Relaxed structures from a DFT study of CCHCHC(C)CCHO adsorbed on Ru(0001)

They can include metastable forms and reference structures, such as a clean host or a free molecule. Learned potentials proposed many of the starting structures, and made any amorphous part.

A slab (C7H3ORu64), relaxed in rev-vdW-DF2 with the first 32 atoms held:
75
Lattice="10.8425 0 0 -5.4212 9.3898 0 0 0 22.5" pbc="T T F"
Ru 0 1.565 6
Ru 2.711 1.565 6
Ru 5.421 1.565 6
Ru 8.132 1.565 6
Ru -1.355 3.912 6
Ru 1.355 3.912 6
Ru 4.066 3.912 6
Ru 6.777 3.912 6
Ru -2.711 6.26 6
Ru 0 6.26 6
Ru 2.711 6.26 6
Ru 5.421 6.26 6
Ru -4.066 8.607 6
Ru -1.355 8.607 6
Ru 1.355 8.607 6
Ru 4.066 8.607 6
Ru 1.355 0.783 8.138
Ru 4.066 0.783 8.138
Ru 6.777 0.783 8.138
Ru 9.487 0.783 8.138
Ru 0 3.13 8.138
Ru 2.711 3.13 8.138
Ru 5.421 3.13 8.138
Ru 8.132 3.13 8.138
Ru -1.355 5.477 8.138
Ru 1.355 5.477 8.138
Ru 4.066 5.477 8.138
Ru 6.777 5.477 8.138
Ru -2.711 7.825 8.138
Ru 0 7.825 8.138
Ru 2.711 7.825 8.138
Ru 5.421 7.825 8.138
Ru 2.727 1.564 10.24
Ru -1.339 8.605 10.247
Ru 0.003 1.567 10.29
Ru 5.442 1.568 10.252
Ru 8.147 1.573 10.258
Ru -1.34 3.902 10.274
Ru 1.357 3.897 10.286
Ru 4.08 3.902 10.257
Ru 6.796 3.92 10.279
Ru -2.696 6.256 10.292
Ru -0.002 6.262 10.277
Ru 2.712 6.253 10.27
Ru 5.427 6.262 10.262
Ru -4.067 8.596 10.271
Ru 1.352 8.602 10.258
Ru 4.072 8.596 10.267
Ru 6.777 0.813 12.303
Ru 9.407 0.765 12.349
Ru 5.469 3.145 12.321
Ru 8.115 3.15 12.319
Ru -1.333 5.424 12.337
Ru 1.35 5.477 12.338
Ru 4.065 5.476 12.326
Ru 6.774 5.478 12.327
Ru 2.681 7.795 12.314
Ru 5.381 7.777 12.328
Ru 1.269 0.735 12.414
Ru 4.142 0.807 12.412
Ru 2.748 3.261 12.379
Ru -2.776 7.78 12.405
Ru 0.03 7.797 12.434
Ru 0.028 3.124 12.465
C 2.878 1.723 13.585
C -1.313 8.63 13.659
C 0.525 1.776 14.165
C 1.844 1.185 14.418
O 9.174 0.944 14.452
C -2.339 8.323 14.602
C -3.467 9.181 14.812
C -0.601 1.416 14.951
H -2.28 7.416 15.213
H -4.302 8.757 15.382
H -0.581 1.567 16.047

A slab (C7H3ORu64), relaxed in rev-vdW-DF2 with the first 32 atoms held:
75
Lattice="10.8425 0 0 -5.4212 9.3898 0 0 0 22.5" pbc="T T F"
Ru 0 1.565 6
Ru 2.711 1.565 6
Ru 5.421 1.565 6
Ru 8.132 1.565 6
Ru -1.355 3.912 6
Ru 1.355 3.912 6
Ru 4.066 3.912 6
Ru 6.777 3.912 6
Ru -2.711 6.26 6
Ru 0 6.26 6
Ru 2.711 6.26 6
Ru 5.421 6.26 6
Ru -4.066 8.607 6
Ru -1.355 8.607 6
Ru 1.355 8.607 6
Ru 4.066 8.607 6
Ru 1.355 0.783 8.138
Ru 4.066 0.783 8.138
Ru 6.777 0.783 8.138
Ru 9.487 0.783 8.138
Ru 0 3.13 8.138
Ru 2.711 3.13 8.138
Ru 5.421 3.13 8.138
Ru 8.132 3.13 8.138
Ru -1.355 5.477 8.138
Ru 1.355 5.477 8.138
Ru 4.066 5.477 8.138
Ru 6.777 5.477 8.138
Ru -2.711 7.825 8.138
Ru 0 7.825 8.138
Ru 2.711 7.825 8.138
Ru 5.421 7.825 8.138
Ru 2.704 1.558 10.239
Ru -0.009 6.251 10.246
Ru 1.359 8.617 10.223
Ru 8.13 1.549 10.278
Ru 0.023 1.571 10.272
Ru 5.439 1.552 10.277
Ru -1.344 3.906 10.275
Ru 1.371 3.91 10.272
Ru 4.072 3.896 10.269
Ru 6.778 3.913 10.272
Ru -2.706 6.254 10.269
Ru 2.728 6.266 10.261
Ru 5.425 6.263 10.255
Ru -4.05 8.606 10.27
Ru -1.351 8.61 10.273
Ru 4.076 8.614 10.264
Ru 1.382 0.818 12.317
Ru 4.033 0.824 12.319
Ru 9.522 0.829 12.319
Ru -0.03 3.104 12.339
Ru 5.469 3.089 12.336
Ru 8.127 3.116 12.334
Ru -1.393 5.452 12.321
Ru 6.783 5.45 12.316
Ru -2.684 7.832 12.318
Ru -0.048 7.785 12.35
Ru 2.721 3.119 12.437
Ru 1.291 5.488 12.444
Ru 4.126 5.499 12.447
Ru 2.809 7.816 12.415
Ru 5.464 7.856 12.365
Ru 6.764 0.819 12.45
C 1.394 8.585 13.631
C 2.611 4.563 13.752
C 3.42 6.73 14.065
C 2.293 5.827 14.38
C 0.623 7.74 14.49
O 5.503 7.748 14.476
C 0.954 6.309 14.606
C 4.533 7.02 14.883
H 0.229 5.655 15.1
H -0.139 8.151 15.159
H 4.602 6.629 15.915

A slab (C7H3ORu64), relaxed in rev-vdW-DF2 with the first 32 atoms held:
75
Lattice="10.8425 0 0 -5.4212 9.3898 0 0 0 22.5" pbc="T T F"
Ru 0 1.565 6
Ru 2.711 1.565 6
Ru 5.421 1.565 6
Ru 8.132 1.565 6
Ru -1.355 3.912 6
Ru 1.355 3.912 6
Ru 4.066 3.912 6
Ru 6.777 3.912 6
Ru -2.711 6.26 6
Ru 0 6.26 6
Ru 2.711 6.26 6
Ru 5.421 6.26 6
Ru -4.066 8.607 6
Ru -1.355 8.607 6
Ru 1.355 8.607 6
Ru 4.066 8.607 6
Ru 1.355 0.783 8.138
Ru 4.066 0.783 8.138
Ru 6.777 0.783 8.138
Ru 9.487 0.783 8.138
Ru 0 3.13 8.138
Ru 2.711 3.13 8.138
Ru 5.421 3.13 8.138
Ru 8.132 3.13 8.138
Ru -1.355 5.477 8.138
Ru 1.355 5.477 8.138
Ru 4.066 5.477 8.138
Ru 6.777 5.477 8.138
Ru -2.711 7.825 8.138
Ru 0 7.825 8.138
Ru 2.711 7.825 8.138
Ru 5.421 7.825 8.138
Ru 2.742 1.579 10.228
Ru -4.065 8.57 10.241
Ru -0.025 1.572 10.263
Ru 5.436 1.568 10.265
Ru 8.148 1.57 10.255
Ru -1.343 3.9 10.285
Ru 1.368 3.912 10.278
Ru 4.088 3.9 10.259
Ru 6.798 3.918 10.29
Ru -2.695 6.251 10.284
Ru -0.003 6.267 10.281
Ru 2.712 6.259 10.27
Ru 5.431 6.256 10.267
Ru -1.338 8.612 10.257
Ru 1.352 8.607 10.268
Ru 4.076 8.602 10.282
Ru 1.314 0.749 12.27
Ru 6.764 0.788 12.316
Ru 5.456 3.146 12.328
Ru -1.333 5.434 12.342
Ru 1.348 5.496 12.338
Ru 4.068 5.474 12.328
Ru 6.782 5.462 12.33
Ru 2.685 7.806 12.326
Ru 5.373 7.772 12.326
Ru 9.439 0.734 12.432
Ru 8.151 3.127 12.375
Ru 0.062 3.172 12.421
Ru 2.736 3.257 12.384
Ru -2.791 7.776 12.395
Ru 4.101 0.83 12.451
Ru -0.005 7.814 12.453
C 2.718 1.701 13.581
C -1.385 8.644 13.681
C 0.307 1.808 14.034
O 8.718 1.819 14.173
C 1.61 1.128 14.322
C 9.899 1.285 14.52
C -2.463 8.321 14.57
C -3.655 9.123 14.698
H -2.409 7.426 15.198
H -4.489 8.637 15.217
H 9.839 0.543 15.33

A slab (C7H3ORu64), relaxed in rev-vdW-DF2 with the first 32 atoms held:
75
Lattice="10.8425 0 0 -5.4212 9.3898 0 0 0 22.5" pbc="T T F"
Ru 0 1.565 6
Ru 2.711 1.565 6
Ru 5.421 1.565 6
Ru 8.132 1.565 6
Ru -1.355 3.912 6
Ru 1.355 3.912 6
Ru 4.066 3.912 6
Ru 6.777 3.912 6
Ru -2.711 6.26 6
Ru 0 6.26 6
Ru 2.711 6.26 6
Ru 5.421 6.26 6
Ru -4.066 8.607 6
Ru -1.355 8.607 6
Ru 1.355 8.607 6
Ru 4.066 8.607 6
Ru 1.355 0.783 8.138
Ru 4.066 0.783 8.138
Ru 6.777 0.783 8.138
Ru 9.487 0.783 8.138
Ru 0 3.13 8.138
Ru 2.711 3.13 8.138
Ru 5.421 3.13 8.138
Ru 8.132 3.13 8.138
Ru -1.355 5.477 8.138
Ru 1.355 5.477 8.138
Ru 4.066 5.477 8.138
Ru 6.777 5.477 8.138
Ru -2.711 7.825 8.138
Ru 0 7.825 8.138
Ru 2.711 7.825 8.138
Ru 5.421 7.825 8.138
Ru 5.44 1.566 10.238
Ru -1.348 8.582 10.243
Ru 0.006 1.568 10.267
Ru 2.718 1.553 10.276
Ru 8.143 1.563 10.267
Ru -1.34 3.902 10.277
Ru 1.361 3.906 10.256
Ru 4.067 3.903 10.269
Ru 6.79 3.903 10.26
Ru -2.707 6.262 10.277
Ru -0.003 6.254 10.287
Ru 2.714 6.255 10.268
Ru 5.427 6.253 10.264
Ru -4.059 8.6 10.27
Ru 1.35 8.607 10.285
Ru 4.073 8.603 10.262
Ru 1.314 0.799 12.328
Ru 9.496 0.768 12.332
Ru 0.025 3.124 12.33
Ru 8.164 3.148 12.325
Ru -1.359 5.431 12.333
Ru 1.334 5.486 12.326
Ru 6.799 5.477 12.328
Ru 5.45 7.84 12.322
Ru 2.678 7.86 12.33
Ru 6.877 0.742 12.414
Ru 4.054 0.778 12.391
Ru 2.723 3.096 12.404
Ru 5.414 3.217 12.416
Ru 4.058 5.492 12.383
Ru 0.059 7.744 12.416
Ru -2.789 7.779 12.406
C 5.58 1.574 13.6
C -1.397 8.507 13.624
C 3.98 3.064 14.112
C 4.396 1.669 14.42
O 3.992 5.401 14.479
C 4.044 4.206 14.936
C -1.433 8.769 15.047
C 4.049 0.682 15.444
H -1.52 7.939 15.755
H 4.146 4.114 16.034
H 3.916 0.984 16.486

A slab (C7H3ORu64), relaxed in rev-vdW-DF2 with the first 32 atoms held:
75
Lattice="10.8425 0 0 -5.4212 9.3898 0 0 0 22.5" pbc="T T F"
Ru 0 1.565 6
Ru 2.711 1.565 6
Ru 5.421 1.565 6
Ru 8.132 1.565 6
Ru -1.355 3.912 6
Ru 1.355 3.912 6
Ru 4.066 3.912 6
Ru 6.777 3.912 6
Ru -2.711 6.26 6
Ru 0 6.26 6
Ru 2.711 6.26 6
Ru 5.421 6.26 6
Ru -4.066 8.607 6
Ru -1.355 8.607 6
Ru 1.355 8.607 6
Ru 4.066 8.607 6
Ru 1.355 0.783 8.138
Ru 4.066 0.783 8.138
Ru 6.777 0.783 8.138
Ru 9.487 0.783 8.138
Ru 0 3.13 8.138
Ru 2.711 3.13 8.138
Ru 5.421 3.13 8.138
Ru 8.132 3.13 8.138
Ru -1.355 5.477 8.138
Ru 1.355 5.477 8.138
Ru 4.066 5.477 8.138
Ru 6.777 5.477 8.138
Ru -2.711 7.825 8.138
Ru 0 7.825 8.138
Ru 2.711 7.825 8.138
Ru 5.421 7.825 8.138
Ru 6.787 3.878 10.239
Ru -2.676 6.277 10.222
Ru 5.37 6.281 10.223
Ru -4.054 8.615 10.239
Ru 0.023 1.551 10.277
Ru 2.714 1.553 10.288
Ru 5.443 1.585 10.291
Ru 8.114 1.565 10.271
Ru -1.347 3.88 10.266
Ru 1.367 3.91 10.277
Ru 4.095 3.894 10.304
Ru 0.013 6.267 10.257
Ru 2.699 6.263 10.267
Ru -1.345 8.618 10.29
Ru 1.362 8.598 10.286
Ru 4.068 8.611 10.277
Ru 6.743 5.535 12.224
Ru 4.119 0.846 12.345
Ru 6.784 0.758 12.339
Ru 9.445 0.823 12.33
Ru 0.03 3.091 12.336
Ru -1.329 5.468 12.315
Ru 1.362 5.458 12.321
Ru 4 5.473 12.326
Ru 2.714 7.832 12.332
Ru 1.354 0.82 12.449
Ru 2.724 3.116 12.352
Ru 8.197 3.135 12.435
Ru -2.641 7.766 12.414
Ru -0.012 7.815 12.433
Ru 5.348 7.792 12.375
Ru 5.464 3.168 12.501
C -4.009 8.58 13.632
C 7.013 4.159 13.685
C -2.277 6.227 13.995
C 7.255 5.535 14.264
C 6.089 6.353 14.54
O -0.343 7.517 14.546
C 5.998 7.801 14.502
H 5.211 5.83 14.941
C -1.371 6.846 14.9
H 5.256 8.278 15.151
H -1.526 6.751 15.993
